Relaxed surfaces of V (Im-3m)

Miller indices refer to the conventional cell with roughly a = 3.0 Å. A slab's termination, or an adsorbate's site, needn't be the most stable one. Unless it was free, the lattice is the bulk crystal's, which may come from another functional.

A (110) slab with CO added as an adsorbate (COV16), relaxed in RPBE with the first 8 atoms held:
18
Lattice="5.2316 0 0 -1.7439 4.9324 0 0 0 20.9674" pbc="T T F"
V 0 0 6.166
V 2.616 0 6.166
V -0.872 2.466 6.166
V 1.744 2.466 6.166
V 0.872 1.233 8.161
V 3.488 1.233 8.161
V 0 3.699 8.161
V 2.616 3.699 8.161
V 2.619 0.003 10.31
V 5.229 0.002 10.29
V 1.747 2.464 10.293
V 4.357 2.462 10.31
V 3.493 1.229 12.348
V 0.887 1.249 12.37
V 0.015 3.689 12.421
V 2.606 3.68 12.37
C -1.183 4.536 13.616
O 4.717 0.364 13.821

A (110) slab with CO added as an adsorbate (COV16), relaxed in RPBE with the first 8 atoms held:
18
Lattice="5.2316 0 0 -1.7439 4.9324 0 0 0 20.9674" pbc="T T F"
V 0 0 6.166
V 2.616 0 6.166
V -0.872 2.466 6.166
V 1.744 2.466 6.166
V 0.872 1.233 8.161
V 3.488 1.233 8.161
V 0 3.699 8.161
V 2.616 3.699 8.161
V 1.735 2.458 10.234
V -1.737 4.931 10.244
V 2.618 0.01 10.348
V 4.349 2.46 10.323
V 2.526 3.571 12.298
V 3.629 1.177 12.425
V 0.907 1.357 12.377
V -0.11 3.706 12.521
C 3.471 4.76 13.477
O 1.169 0.133 14.027
